Relaxed structures from a DFT study of interstitial H near the interface of Al2O3 on As-terminated In0.5Ga0.5As(001)

They can include metastable forms and reference structures, such as a clean host or a free molecule. Learned potentials proposed many of the starting structures, and made any amorphous part.

A periodic cell (Al58As56Ga24H5In24O81, charge -1), relaxed in r2SCAN:
248
Lattice="11.849 0 0 0 11.7451 0 -0.5169 -0.4714 31.2563" pbc="T T T"
As 0.957 0.776 0.233
As 7.953 2.114 0.212
As 4.162 4.723 0.194
As 8.122 7.751 0.249
As 10.643 4.834 0.379
H 5.265 5.748 0.408
As 0.667 6.501 0.457
As 3.486 9.384 0.649
As 9.605 9.714 0.632
In 11.802 2.776 1.572
In 5.806 8.728 1.564
Ga 2.661 11.493 1.619
Ga 8.528 0.022 1.731
In 5.734 2.953 1.67
Ga 9.011 5.947 1.848
Ga 2.623 5.723 1.878
In 11.703 8.608 1.863
As 4.12 1.321 3.021
As 10.082 1.397 3.112
As 7.391 4.425 3.114
As 4.182 7.194 3.178
As 7.262 10.189 3.213
As 1.423 4.134 3.299
As 1.391 10.138 3.3
As 10.143 7.293 3.506
Ga 8.686 2.837 4.585
Ga 2.848 2.732 4.678
In 5.71 5.719 4.694
Ga 2.804 8.642 4.676
In 11.581 11.618 4.671
In 5.659 11.668 4.652
In 11.718 5.653 4.784
Ga 8.655 8.753 4.768
As 1.419 1.295 6.128
As 7.322 1.365 6.095
As 4.125 10.15 6.149
As 4.169 4.202 6.173
As 10.023 4.23 6.167
As 1.455 7.187 6.178
As 7.284 7.228 6.166
As 10.037 10.179 6.213
Ga 8.665 -0.093 7.617
In 11.67 2.769 7.61
Ga 2.79 5.694 7.614
Ga 8.665 5.747 7.614
In 11.661 8.652 7.634
Ga 2.754 11.582 7.633
In 5.757 2.767 7.667
In 5.712 8.696 7.659
As 4.134 1.293 9.115
As 10.056 1.322 9.083
As 1.403 4.259 9.08
As 7.32 4.287 9.115
As 4.127 7.164 9.081
As 10.034 7.194 9.098
As 1.402 10.123 9.114
As 7.326 10.176 9.101
Ga 8.709 2.804 10.538
In 5.743 -0.145 10.628
In 11.642 -0.148 10.576
Ga 2.764 2.789 10.551
In 5.691 5.726 10.608
In 11.612 5.688 10.562
Ga 2.758 8.602 10.554
Ga 8.679 8.695 10.577
As 1.372 1.367 12.016
As 7.359 1.389 12.041
As 1.349 7.157 12.015
As 7.296 7.217 12.034
As 4.171 10.024 12.001
As 4.109 4.22 12.075
As 10.061 4.19 12.061
As 10.06 10.147 12.065
Ga 2.784 -0.188 13.316
Ga 8.644 5.686 13.432
Ga 8.742 -0.044 13.521
Ga 2.654 5.655 13.499
In -0.208 8.632 13.535
In -0.202 2.762 13.632
In 5.78 2.82 13.585
In 5.742 8.634 13.634
As 4.14 1.197 14.798
As 1.411 10.23 14.833
As 3.996 7.095 14.942
As 9.95 7.12 14.899
As 7.395 10.261 14.944
As 1.357 4.232 15.145
As 7.3 4.4 15.075
As 10.09 1.32 15.188
Ga 2.843 8.838 16.283
Ga 2.77 2.497 16.386
Ga 8.749 8.743 16.365
In 5.634 -0.186 16.457
Ga 8.64 2.903 16.529
In 11.489 5.749 16.519
In 5.483 5.689 16.606
In -0.103 11.491 16.645
As 0.746 7.942 17.508
As 6.568 7.92 17.58
As 4.543 3.474 17.706
H 8.398 0.345 17.834
As 2.121 0.563 17.785
As 7.286 1.377 17.9
As 4.651 9.563 17.879
As 10.635 9.432 17.955
As 9.923 4.497 18.267
H 1.087 7.664 18.961
Al 2.977 4.046 19.35
O 1.321 4.658 19.677
O 9.57 -0.278 19.762
O -0.007 1.923 19.925
Al -0.198 3.711 19.853
Al 8.568 5.717 20.01
O 6.8 5.867 19.958
Al 6.833 7.806 20.011
Al 1.598 1.078 20.084
O 4.503 0.339 20.229
O 3.685 5.471 20.184
O 6.891 9.605 20.232
Al 7.434 1.803 20.416
Al 10.395 1.023 20.477
O 9.16 2.33 20.52
O 8.722 7.487 20.46
O 2.783 2.585 20.607
Al 8.286 10.665 20.558
Al 5.587 10.822 20.646
O 5.999 2.855 20.689
Al 4.471 1.925 20.77
Al 2.074 5.94 20.909
O 7.083 0.162 21.024
Al 5.335 5.705 21.02
O 5.395 7.507 21.182
O 1.223 -0.089 21.319
O 2.566 7.591 21.434
O 11.204 3.779 21.62
O 8.885 4.993 21.613
O 0.333 6.414 21.584
Al 9.862 8.274 21.66
O -0.293 8.933 21.853
O 9.123 9.883 21.904
Al 9.339 3.324 22.011
H 4.555 4.51 22.011
Al 4.084 8.344 22.047
O 4.677 10.067 22.033
O 10.563 0.73 22.247
Al 6.028 3.494 22.428
O 2.037 4.835 22.375
Al 1.046 7.851 22.446
Al 0.681 10.429 22.39
O 7.698 2.556 22.493
O 4.389 2.359 22.551
Al 0.247 4.977 22.591
O 6.495 5.258 22.576
Al 2.82 3.295 22.672
Al 8.098 5.944 22.953
O 9.373 7.238 23.042
O 1.912 9.398 23.11
Al -0.368 1.907 23.24
Al 9.757 10.88 23.23
O 1.303 2.543 23.251
Al 4.775 10.958 23.616
O 10.06 2.933 23.658
O 4.103 7.74 23.75
O 11.431 10.75 23.835
O 8.468 0.082 23.949
O 5.919 0.676 23.891
Al 7.454 1.545 23.958
O 3.521 0.49 24.146
O 1.232 7.248 24.132
O 6.128 3.17 24.263
O -0.36 5.114 24.284
O 7.181 7.102 24.344
Al 4.637 1.915 24.406
O 8.423 4.868 24.394
O 6.121 9.926 24.352
O 3.273 3.372 24.575
Al 2.585 8.546 24.597
O 9.062 9.528 24.555
Al 8.852 7.802 24.67
Al 5.457 7.258 24.784
O 0.054 1.453 24.927
Al 10.015 4.244 24.868
O 3.765 9.969 24.901
Al 7.674 10.52 24.9
Al 6.717 4.713 24.973
Al 1.584 2.47 25.14
O 5.151 5.541 25.23
Al -0.084 -0.211 25.373
Al 0.862 5.972 25.365
Al 3.019 -0.269 25.695
O 7.926 1.724 25.762
Al 3.674 4.667 25.781
O 2.549 5.952 25.964
O 9.63 7.041 25.982
Al 5.32 9.877 26.004
O 1.364 10.796 25.982
O 4.952 2.016 26.24
O 1.031 3.798 26.18
O 2.472 1.375 26.258
O 5.341 8.128 26.345
O 2.217 8.471 26.347
O 9.934 3.456 26.437
O 10.379 0.108 26.467
Al 9.531 1.696 26.583
O 7.101 10.346 26.563
Al 6.576 2.403 26.692
O 6.84 4.162 26.66
O 4.418 11.154 26.894
O 0.341 6.669 26.957
Al 10.658 7.576 27.245
O 11.177 9.279 27.288
O 3.538 3.895 27.431
Al 1.157 9.598 27.37
Al 3.535 2.078 27.504
Al 2.195 7.019 27.483
Al 1.154 3.704 27.94
Al 10.648 10.868 27.971
Al 5.247 7.662 28.069
Al 7.691 10.082 28.222
Al 9.732 3.739 28.277
Al 6.793 4.878 28.27
O 3.873 6.575 28.28
O 9.393 1.969 28.361
O 6.917 2.083 28.367
O 6.624 6.608 28.414
O 8.366 8.524 28.39
O 0.478 11.165 28.407
O 1.865 2.171 28.594
O -0.455 4.151 28.643
Al 4.767 11.272 28.649
O 8.498 4.944 28.707
O 1.74 5.311 28.706
O 1.8 8.479 28.686
O 9.061 11.166 28.676
O 10.356 6.813 28.838
O 4.733 9.203 28.803
O 4.469 1.389 28.891
Al 3.661 4.923 28.96
O 6.562 11.236 28.999
Al 8.45 6.9 29.061
Al 8.011 0.862 29.165
O 5.462 4.148 29.177
O 2.996 11.082 29.202
Al 1.572 0.508 29.349
Al -0.04 5.787 29.279
Al 3.089 9.316 29.599
Al 5.703 2.408 29.655
H 9.497 9.456 30.456

A periodic cell (Al58As56Ga24H5In24O81, charge -1), relaxed in r2SCAN:
248
Lattice="11.849 0 0 0 11.7451 0 -0.5169 -0.4714 31.2563" pbc="T T T"
As 0.887 0.746 0.245
As 8.04 2.095 0.226
As 4.202 4.774 0.235
As 8.127 7.746 0.269
As 10.669 4.874 0.423
H 5.307 5.803 0.41
As 0.69 6.538 0.51
As 9.627 9.698 0.641
As 3.438 9.355 0.685
In 5.807 8.762 1.529
In 11.815 2.792 1.58
Ga 2.636 11.495 1.605
Ga 8.574 0.031 1.703
In 5.757 2.994 1.677
Ga 2.656 5.771 1.902
Ga 9.024 5.968 1.876
In 11.711 8.638 1.902
As 4.131 1.333 2.984
As 10.104 1.408 3.117
As 7.419 4.44 3.124
As 4.214 7.235 3.188
As 7.277 10.217 3.178
As 1.455 4.152 3.287
As 1.404 10.164 3.323
As 10.154 7.313 3.528
In 5.674 -0.053 4.618
Ga 8.711 2.845 4.58
Ga 2.876 2.751 4.659
In 5.731 5.745 4.689
Ga 2.827 8.67 4.678
In 11.599 11.652 4.679
In 11.743 5.663 4.771
Ga 8.661 8.791 4.751
As 1.446 1.326 6.113
As 7.33 1.387 6.071
As 7.302 7.262 6.147
As 4.147 10.186 6.132
As 4.186 4.227 6.153
As 10.041 4.252 6.15
As 1.47 7.212 6.159
As 10.044 10.209 6.198
Ga 8.675 -0.061 7.592
In 5.776 2.797 7.64
In 11.692 2.798 7.586
Ga 2.808 5.723 7.587
Ga 8.685 5.78 7.583
In 5.729 8.728 7.634
In 11.675 8.682 7.603
Ga 2.776 11.615 7.611
As 10.069 1.355 9.047
As 1.421 4.292 9.046
As 4.141 7.199 9.047
As 4.15 1.331 9.083
As 7.338 4.324 9.077
As 10.047 7.229 9.063
As 1.416 10.156 9.076
As 7.338 10.211 9.07
In 11.657 -0.112 10.533
Ga 2.782 2.828 10.513
Ga 8.729 2.845 10.494
In 11.627 5.721 10.515
Ga 2.77 8.64 10.513
Ga 8.692 8.733 10.534
In 5.758 -0.103 10.588
In 5.706 5.761 10.564
As 1.382 1.411 11.966
As 7.37 1.438 11.988
As 10.08 4.228 12.013
As 4.126 4.26 12.031
As 1.363 7.187 11.96
As 7.31 7.252 11.983
As 4.178 10.075 11.951
As 10.071 10.187 12.014
Ga 2.789 -0.138 13.267
Ga 2.664 5.691 13.446
Ga 8.661 5.724 13.374
Ga 8.754 0.008 13.455
In 5.799 2.865 13.538
In -0.198 8.661 13.463
In -0.176 2.814 13.584
In 5.752 8.68 13.561
As 4.14 1.261 14.742
As 9.962 7.161 14.836
As 1.403 10.266 14.751
As 3.991 7.164 14.862
As 7.407 10.306 14.861
As 7.32 4.45 15.019
As 10.1 1.371 15.117
As 1.383 4.274 15.101
Ga 2.84 8.902 16.214
Ga 8.765 8.798 16.281
In 5.614 -0.173 16.352
Ga 2.797 2.544 16.371
Ga 8.678 2.961 16.468
In 5.496 5.779 16.498
In 11.515 5.803 16.45
In -0.113 -0.218 16.554
As 0.748 7.999 17.451
As 6.573 8.003 17.481
As 4.578 3.608 17.643
H 8.405 0.351 17.745
As 2.097 0.568 17.69
As 7.292 1.388 17.768
As 4.64 9.621 17.812
As 10.629 9.484 17.877
As 9.974 4.527 18.201
H 1.077 7.717 18.904
Al 3.029 3.952 19.364
O 1.41 4.683 19.666
O 9.651 -0.232 19.752
Al -0.15 3.752 19.795
O 6.862 5.927 19.787
O -0.003 1.971 19.898
Al 8.62 5.741 19.942
Al 6.903 7.862 19.889
Al 1.577 1.064 19.996
Al 7.423 1.76 20.212
O 6.95 9.634 20.183
O 2.811 2.426 20.321
O 4.548 0.315 20.407
O 8.775 7.513 20.38
Al 10.412 1.091 20.506
O 9.103 2.349 20.479
O 3.802 5.143 20.535
Al 8.368 10.675 20.501
O 6.025 2.771 20.722
Al 5.682 10.83 20.729
Al 4.42 1.925 20.863
Al 5.456 5.755 20.858
O 7.177 0.172 20.982
Al 2.083 5.817 21.004
O 5.438 7.527 21.065
O 1.135 -0.124 21.198
O 2.642 7.48 21.436
O 11.09 3.898 21.477
O 8.743 5.009 21.569
O 0.351 6.419 21.585
Al 9.878 8.251 21.646
O -0.278 8.92 21.854
O 9.157 9.876 21.87
Al 9.326 3.368 21.952
Al 4.15 8.301 22.046
O 4.791 10.009 22.085
O 10.473 0.828 22.301
O 6.295 5.148 22.341
Al 0.703 10.435 22.349
O 1.809 4.648 22.385
Al 1.095 7.856 22.394
O 4.366 2.689 22.541
Al 6.167 3.359 22.459
O 7.788 2.586 22.612
Al 0.087 4.979 22.573
Al 7.904 5.943 22.89
O 9.324 7.17 22.973
O 1.969 9.409 23.028
Al 3.204 3.942 23.08
Al 9.769 10.901 23.172
H 4.06 5.244 23.267
Al 11.316 1.905 23.48
O 1.134 2.36 23.592
O 10.07 3.166 23.613
Al 4.827 10.977 23.632
O 5.919 0.78 23.695
O 4.144 7.751 23.765
O 11.449 10.807 23.789
O 8.485 0.005 23.981
Al 7.521 1.473 23.956
O 1.287 7.304 24.093
O 3.586 0.504 24.179
O 7.106 7.169 24.154
O 6.089 3.196 24.309
O -0.392 5.233 24.29
O 8.268 4.933 24.379
Al 4.672 1.923 24.451
O 6.177 10.081 24.464
Al 8.828 7.734 24.598
Al 2.614 8.575 24.574
O 9.098 9.446 24.566
O 3.293 3.352 24.798
Al 5.457 7.232 24.815
Al 9.934 4.44 24.869
O 3.778 9.968 24.89
Al 7.789 10.482 25.051
O 11.249 1.433 25.217
Al 6.718 4.587 25.176
Al 1.643 2.501 25.257
Al 0.86 6.067 25.297
Al -0.251 -0.315 25.438
O 5.255 5.556 25.456
Al 2.996 -0.308 25.693
O 8.02 1.704 25.715
Al 3.738 4.694 25.947
O 9.582 6.913 25.921
O 2.512 5.887 25.953
O 1.294 10.774 25.95
Al 5.352 9.896 26.063
O 2.454 1.309 26.306
O 5.02 1.905 26.282
O 0.965 3.682 26.313
O 2.224 8.443 26.337
Al 9.771 1.668 26.378
O 9.863 3.58 26.382
O 5.39 8.131 26.357
O 10.174 -0.195 26.522
Al 6.672 2.216 26.743
O 7.133 10.361 26.685
O 6.878 3.99 26.802
O 0.322 6.642 26.893
O 4.352 11.088 26.944
Al 10.618 7.47 27.207
O 11.148 9.157 27.286
Al 1.112 9.535 27.352
O 3.575 3.812 27.513
Al 2.15 6.961 27.478
Al 3.557 1.986 27.558
Al 1.104 3.623 28.041
Al 10.56 10.698 28.023
Al 5.206 7.579 28.061
O 9.594 1.964 28.228
Al 9.743 3.767 28.166
O 3.855 6.446 28.215
O 7.036 1.806 28.386
Al 6.789 4.789 28.378
O 8.36 8.497 28.423
Al 7.621 10.067 28.39
O 0.401 11.072 28.404
O 6.591 6.529 28.45
O 1.858 2.092 28.655
O 11.362 4.116 28.715
O 1.707 8.372 28.676
Al 4.675 11.122 28.717
O 8.501 4.896 28.759
O 1.709 5.251 28.75
O 10.341 6.744 28.819
O 4.556 9.036 28.803
O 4.479 1.272 28.928
O 9.044 11.123 28.854
Al 3.623 4.847 29.019
Al 8.431 6.869 29.089
Al 8.4 1.006 29.22
O 6.351 10.93 29.193
O 2.895 10.981 29.224
O 5.53 3.946 29.255
Al 1.497 0.421 29.356
Al -0.074 5.738 29.366
Al 5.805 2.186 29.648
Al 2.97 9.206 29.618
H 9.549 9.395 30.471

A periodic cell (Al58As56Ga24H5In24O81, charge +1), relaxed in r2SCAN:
248
Lattice="11.849 0 0 0 11.7451 0 -0.5169 -0.4714 31.2563" pbc="T T T"
As 0.95 0.744 0.203
As 4.133 4.685 0.185
As 8.122 7.731 0.244
As 7.946 2.07 0.264
As 10.648 4.802 0.381
H 5.244 5.701 0.403
As 0.67 6.476 0.502
As 3.483 9.347 0.617
As 9.603 9.689 0.642
In 11.802 2.736 1.569
In 5.793 8.703 1.564
Ga 2.651 11.453 1.598
In 5.709 2.921 1.706
Ga 8.522 -0.015 1.762
Ga 9.001 5.917 1.839
Ga 2.625 5.681 1.905
In 11.685 8.588 1.893
As 4.096 1.279 3.021
As 10.085 1.366 3.117
As 7.385 4.402 3.112
As 4.18 7.167 3.179
As 7.252 10.15 3.218
As 1.412 4.091 3.303
As 1.394 10.115 3.297
As 10.126 7.252 3.509
Ga 8.684 2.811 4.58
In 5.649 11.638 4.649
Ga 2.838 2.696 4.686
In 5.707 5.696 4.697
Ga 2.801 8.616 4.674
In 11.584 11.592 4.676
In 11.711 5.619 4.783
Ga 8.647 8.72 4.773
As 1.413 1.266 6.138
As 7.316 1.339 6.082
As 4.117 10.124 6.148
As 4.161 4.177 6.17
As 10.014 4.204 6.166
As 1.447 7.162 6.17
As 7.277 7.201 6.171
As 10.032 10.152 6.208
Ga 8.657 -0.115 7.604
In 11.662 2.748 7.605
Ga 2.782 5.673 7.604
Ga 8.661 5.723 7.609
In 11.656 8.627 7.624
Ga 2.749 11.554 7.632
In 5.754 2.74 7.653
In 5.705 8.673 7.654
As 4.13 1.27 9.108
As 10.044 1.302 9.075
As 1.394 4.239 9.074
As 7.315 4.261 9.106
As 4.115 7.146 9.076
As 10.029 7.173 9.093
As 1.396 10.095 9.111
As 7.318 10.156 9.093
Ga 2.759 2.769 10.53
Ga 8.705 2.788 10.525
In 5.681 5.701 10.58
In 11.608 5.671 10.551
Ga 2.75 8.582 10.55
Ga 8.674 8.678 10.556
In 5.731 11.574 10.615
In 11.633 11.578 10.551
As 1.365 1.348 11.995
As 7.346 1.372 12.025
As 1.347 7.132 12.019
As 7.282 7.197 12.009
As 4.154 10.012 12.009
As 10.057 10.131 12.049
As 4.096 4.208 12.062
As 10.056 4.176 12.059
Ga 2.757 -0.196 13.311
Ga 8.635 5.687 13.398
Ga 8.736 -0.057 13.478
In 5.761 2.803 13.548
Ga 2.651 5.633 13.497
In -0.208 8.623 13.51
In -0.181 2.756 13.604
In 5.724 8.594 13.605
As 4.109 1.208 14.794
As 1.398 10.214 14.841
As 9.944 7.112 14.875
As 7.393 10.229 14.892
As 7.285 4.386 15.045
As 3.982 7.067 14.966
As 10.106 1.306 15.142
As 1.365 4.21 15.166
Ga 8.76 8.743 16.32
Ga 2.823 8.822 16.294
Ga 2.736 2.455 16.413
Ga 8.66 2.891 16.431
In 5.592 11.485 16.353
In 11.493 5.761 16.488
In 5.515 5.672 16.591
In -0.138 11.473 16.63
As 0.718 7.944 17.53
As 6.563 7.944 17.531
H 8.41 0.277 17.691
As 7.304 1.312 17.726
As 2.068 0.544 17.807
As 4.52 3.433 17.803
As 4.644 9.571 17.887
As 10.598 9.424 17.96
As 9.896 4.524 18.242
H 1.043 7.648 18.984
Al 2.873 3.976 19.355
O 9.578 -0.2 19.742
O 1.292 4.703 19.698
Al -0.267 3.786 19.843
O 6.842 5.898 19.83
Al 6.907 7.884 19.925
O -0.042 2.007 19.983
Al 8.586 5.719 19.989
Al 1.53 1.094 20.078
Al 7.473 1.739 20.125
O 4.529 0.408 20.231
O 6.94 9.646 20.199
O 3.694 5.248 20.392
Al 10.374 1.088 20.502
Al 4.486 2.054 20.549
O 9.109 2.374 20.527
O 8.738 7.478 20.498
Al 8.326 10.697 20.535
O 2.678 2.55 20.624
O 6.136 2.822 20.643
Al 5.614 10.872 20.588
Al 5.328 5.813 20.668
O 7.119 0.199 20.953
Al 2.048 5.901 20.963
O 5.394 7.548 21.025
O 1.161 -0.057 21.319
O 2.612 7.552 21.396
O 11.059 3.962 21.573
O 0.351 6.447 21.596
Al 9.92 8.305 21.638
O 8.598 4.986 21.663
O -0.252 8.962 21.842
O 9.158 9.903 21.887
Al 9.302 3.349 22.03
Al 4.113 8.377 21.978
O 4.731 10.087 21.989
O 10.489 0.772 22.277
O 5.865 5.086 22.313
O 4.392 2.639 22.39
Al 6.133 3.229 22.398
O 1.975 4.78 22.409
Al 1.094 7.882 22.411
Al 0.708 10.447 22.394
Al 2.689 3.185 22.6
Al 0.181 5.024 22.608
O 7.782 2.582 22.659
H 5.222 5.305 23.014
Al 8.185 6.045 23.006
O 9.515 7.235 23.049
O 1.975 9.414 23.051
Al 9.774 10.914 23.211
Al 11.415 1.854 23.346
O 1.228 2.467 23.272
Al 4.814 11.005 23.562
O 5.901 0.786 23.742
O 10.096 3.011 23.675
O 4.169 7.744 23.678
O 11.454 10.803 23.824
O 8.493 0.074 24.002
Al 7.483 1.509 24.026
O 3.543 0.531 24.09
O 7.199 7.164 24.097
O 1.283 7.282 24.089
O 6.088 3.209 24.252
O -0.386 5.178 24.304
Al 4.623 1.967 24.415
O 8.357 4.905 24.41
O 6.172 10.033 24.352
O 9.124 9.536 24.544
O 3.255 3.345 24.55
Al 2.628 8.569 24.568
Al 5.504 7.288 24.736
Al 8.941 7.832 24.65
O 3.808 9.989 24.843
Al 10.011 4.285 24.92
O -0.001 1.459 25.028
Al 7.743 10.504 24.957
Al 6.736 4.596 25.118
O 5.21 5.538 25.121
Al 1.561 2.459 25.167
Al 0.889 6.025 25.325
Al -0.095 -0.232 25.418
Al 3.044 -0.263 25.655
O 7.9 1.705 25.816
Al 3.675 4.65 25.757
O 2.577 5.953 25.911
O 1.391 10.778 25.934
O 9.603 7.018 25.983
Al 5.351 9.892 25.988
O 2.487 1.362 26.236
O 4.963 1.999 26.231
O 1.029 3.797 26.179
O 5.407 8.122 26.291
O 2.281 8.474 26.319
O 10.338 0.067 26.485
O 9.888 3.464 26.465
Al 9.533 1.683 26.628
O 7.138 10.304 26.588
Al 6.558 2.324 26.806
O 6.804 4.096 26.761
O 0.359 6.711 26.881
O 4.442 11.16 26.86
Al 10.666 7.559 27.247
O 11.188 9.268 27.263
Al 1.18 9.59 27.342
O 3.568 3.896 27.405
Al 3.522 2.074 27.512
Al 2.198 7.013 27.465
Al 1.142 3.708 27.939
Al 5.257 7.647 28.035
Al 10.651 10.838 27.997
O 3.886 6.556 28.233
Al 9.73 3.721 28.345
Al 7.711 10.049 28.261
O 9.4 1.95 28.394
Al 6.788 4.862 28.36
O 6.63 6.597 28.396
O 8.414 8.494 28.374
O 0.495 11.163 28.355
O 6.922 2.052 28.464
O 1.876 2.171 28.568
Al 4.772 11.254 28.633
O -0.449 4.133 28.658
O 8.499 4.935 28.745
O 1.732 5.324 28.676
O 1.808 8.467 28.652
O 4.735 9.19 28.744
O 9.073 11.138 28.722
O 10.389 6.78 28.831
O 4.475 1.375 28.876
Al 3.659 4.917 28.959
O 6.564 11.203 29.005
Al 8.475 6.886 29.087
Al 8.019 0.822 29.242
O 5.446 4.126 29.218
O 3.001 11.063 29.164
Al 1.579 0.494 29.336
Al -0.041 5.751 29.359
Al 3.096 9.298 29.576
Al 5.671 2.383 29.734
H 9.521 9.432 30.474

A periodic cell (Al58As56Ga24H5In24O81, charge +1), relaxed in r2SCAN:
248
Lattice="11.849 0 0 0 11.7451 0 -0.5169 -0.4714 31.2563" pbc="T T T"
As 7.957 2.076 0.223
As 4.141 4.706 0.225
As 8.114 7.762 0.232
As 0.864 0.667 0.266
As 10.638 4.812 0.383
H 5.256 5.722 0.426
As 0.662 6.488 0.498
As 9.611 9.706 0.637
As 3.433 9.305 0.654
In 11.782 2.736 1.576
In 5.767 8.711 1.58
Ga 2.618 11.427 1.634
In 5.719 2.909 1.709
Ga 8.527 -0.001 1.759
Ga 8.993 5.927 1.835
Ga 2.614 5.705 1.919
In 11.683 8.594 1.902
As 4.084 1.278 3.014
As 10.072 1.378 3.13
As 7.382 4.407 3.11
As 4.175 7.172 3.205
As 7.248 10.164 3.208
As 1.404 4.098 3.298
As 1.379 10.105 3.338
As 10.113 7.262 3.507
Ga 8.677 2.824 4.594
In 5.643 11.649 4.65
Ga 2.833 2.707 4.685
In 5.709 5.696 4.708
Ga 2.799 8.618 4.706
In 11.573 11.607 4.692
In 11.704 5.628 4.781
Ga 8.639 8.733 4.774
As 1.411 1.283 6.14
As 7.307 1.352 6.086
As 4.155 4.184 6.172
As 10.011 4.219 6.17
As 1.436 7.165 6.18
As 7.273 7.216 6.171
As 4.118 10.139 6.157
As 10.021 10.163 6.213
Ga 8.653 -0.098 7.61
In 11.664 2.768 7.612
Ga 2.781 5.684 7.613
Ga 8.662 5.743 7.613
In 11.653 8.644 7.631
Ga 2.751 11.575 7.637
In 5.752 2.757 7.662
In 5.708 8.69 7.662
As 4.129 1.291 9.113
As 10.045 1.321 9.074
As 1.396 4.257 9.082
As 7.315 4.284 9.104
As 4.115 7.165 9.076
As 10.027 7.193 9.097
As 1.395 10.117 9.109
As 7.319 10.176 9.099
Ga 2.765 2.793 10.54
Ga 8.71 2.814 10.524
Ga 2.754 8.609 10.55
In 5.738 -0.144 10.621
In 11.639 -0.142 10.555
In 5.688 5.729 10.585
In 11.612 5.696 10.556
Ga 8.678 8.702 10.564
As 1.369 1.374 11.998
As 7.354 1.404 12.023
As 1.35 7.164 12.014
As 7.287 7.223 12.015
As 4.159 10.04 12.006
As 4.108 4.235 12.064
As 10.06 4.201 12.057
As 10.063 10.157 12.05
Ga 2.772 -0.163 13.312
Ga 8.645 5.712 13.404
Ga 8.746 -0.022 13.478
Ga 2.661 5.669 13.488
In -0.2 8.654 13.515
In -0.177 2.785 13.607
In 5.783 2.84 13.557
In 5.734 8.633 13.608
As 4.123 1.248 14.79
As 1.411 10.248 14.836
As 9.954 7.141 14.875
As 7.4 10.273 14.891
As 3.99 7.107 14.952
As 10.114 1.333 15.147
As 1.376 4.249 15.146
As 7.305 4.42 15.06
Ga 8.771 8.784 16.313
Ga 2.833 8.855 16.288
In 5.604 -0.209 16.362
Ga 2.767 2.526 16.405
Ga 8.685 2.922 16.451
In 11.515 5.792 16.478
In -0.111 -0.233 16.63
In 5.516 5.719 16.588
As 0.736 7.974 17.522
As 6.57 7.985 17.502
H 8.404 0.322 17.731
As 2.104 0.601 17.786
As 7.301 1.364 17.756
As 4.551 3.499 17.777
As 10.62 9.46 17.943
As 4.655 9.608 17.878
As 9.971 4.526 18.242
H 1.054 7.669 18.973
Al 2.993 3.996 19.426
O 9.602 -0.188 19.735
O 1.396 4.703 19.76
O 6.871 5.927 19.809
Al -0.191 3.806 19.871
Al 8.623 5.73 19.946
Al 6.92 7.882 19.884
O -0.027 2.021 19.968
Al 1.546 1.115 20.054
Al 7.454 1.771 20.168
O 6.949 9.657 20.171
O 4.538 0.41 20.283
O 8.766 7.505 20.396
Al 10.382 1.108 20.494
O 9.104 2.378 20.55
Al 8.341 10.702 20.505
O 3.82 5.188 20.565
Al 5.637 10.874 20.591
Al 4.503 2.026 20.71
O 2.72 2.544 20.682
O 6.112 2.84 20.715
Al 5.475 5.79 20.863
O 7.137 0.203 20.968
Al 2.134 5.857 21.051
O 5.451 7.563 21.057
O 1.139 -0.043 21.268
O 2.648 7.545 21.377
O 11.138 3.909 21.615
O 8.727 4.991 21.588
O 0.411 6.428 21.618
Al 9.921 8.279 21.577
O -0.24 8.966 21.762
Al 4.136 8.388 21.948
O 9.162 9.885 21.85
Al 9.308 3.367 22.038
O 4.755 10.099 22.002
O 10.459 0.788 22.282
Al 1.114 7.924 22.328
Al 0.701 10.46 22.336
O 6.243 5.181 22.395
O 4.408 2.649 22.497
Al 6.159 3.378 22.461
O 1.985 4.758 22.509
Al 2.674 3.152 22.648
Al 0.189 5.031 22.65
O 7.769 2.596 22.709
Al 7.979 5.996 22.876
O 9.514 7.152 22.923
O 2.014 9.471 22.977
Al 9.763 10.893 23.172
Al 11.371 1.888 23.33
O 1.221 2.37 23.279
Al 4.774 10.982 23.584
O 10.095 3.075 23.701
O 4.157 7.825 23.665
O 11.441 10.759 23.77
O 5.882 0.692 23.882
O 8.45 0.007 23.975
Al 7.469 1.464 24.023
O 7.297 7.32 24.015
O 3.492 0.535 24.135
O 1.225 7.443 24.051
O 6.019 3.216 24.316
O 8.303 4.956 24.38
O -0.349 5.206 24.367
H 4.668 5.61 24.353
O 6.144 9.811 24.362
Al 4.605 1.964 24.468
Al 9.017 7.765 24.515
Al 2.631 8.627 24.531
O 9.17 9.491 24.513
O 3.15 3.238 24.621
Al 5.665 7.676 24.613
Al 9.952 4.388 24.924
O 3.818 10.012 24.883
Al 7.741 10.397 24.898
O -0.068 1.387 25.007
O 5.352 5.846 24.992
Al 1.532 2.205 25.145
Al 6.683 4.655 25.069
Al 0.736 6.332 25.298
Al -0.159 -0.321 25.381
Al 3.023 -0.309 25.704
O 7.892 1.733 25.784
O 2.394 5.914 25.888
O 9.698 6.959 25.869
O 1.348 10.718 25.9
Al 2.795 4.279 26.022
Al 5.363 9.929 26.07
O 2.443 1.246 26.345
O 4.909 1.954 26.294
O 1.166 3.545 26.309
O 5.424 8.173 26.326
O 2.275 8.44 26.295
O 9.878 3.492 26.45
O 10.311 0.053 26.476
Al 9.522 1.693 26.582
O 7.152 10.347 26.551
O 6.72 4.15 26.723
Al 6.525 2.363 26.755
O 0.291 6.792 26.942
O 4.405 11.131 26.941
O 11.143 9.278 27.236
Al 10.519 7.601 27.283
Al 1.138 9.546 27.33
Al 2.149 7 27.473
Al 3.508 1.936 27.618
O 3.435 3.763 27.578
Al 5.192 7.618 28.021
Al 10.646 10.846 27.988
Al 1.11 3.553 28.122
O 3.826 6.506 28.215
O 8.515 8.427 28.217
Al 7.751 9.998 28.209
Al 9.678 3.703 28.321
Al 6.732 4.875 28.334
O 9.376 1.927 28.352
O 6.898 2.019 28.406
O 6.589 6.613 28.424
O 0.493 11.104 28.369
O 1.782 8.443 28.644
O 1.84 2.032 28.706
O 11.351 4.067 28.687
O 8.443 4.914 28.725
O 1.668 5.254 28.706
O 9.071 11.102 28.72
Al 4.765 11.18 28.717
O 10.334 6.726 28.839
O 4.691 9.139 28.793
O 4.487 1.299 28.973
Al 3.628 4.89 29.021
O 6.576 11.11 28.994
Al 8.441 6.861 29.096
Al 7.996 0.789 29.198
O 5.427 4.102 29.214
O 2.987 11.013 29.246
Al 1.538 0.381 29.435
Al -0.091 5.715 29.357
Al 3.053 9.246 29.614
Al 5.702 2.362 29.723
H 9.541 9.445 30.47
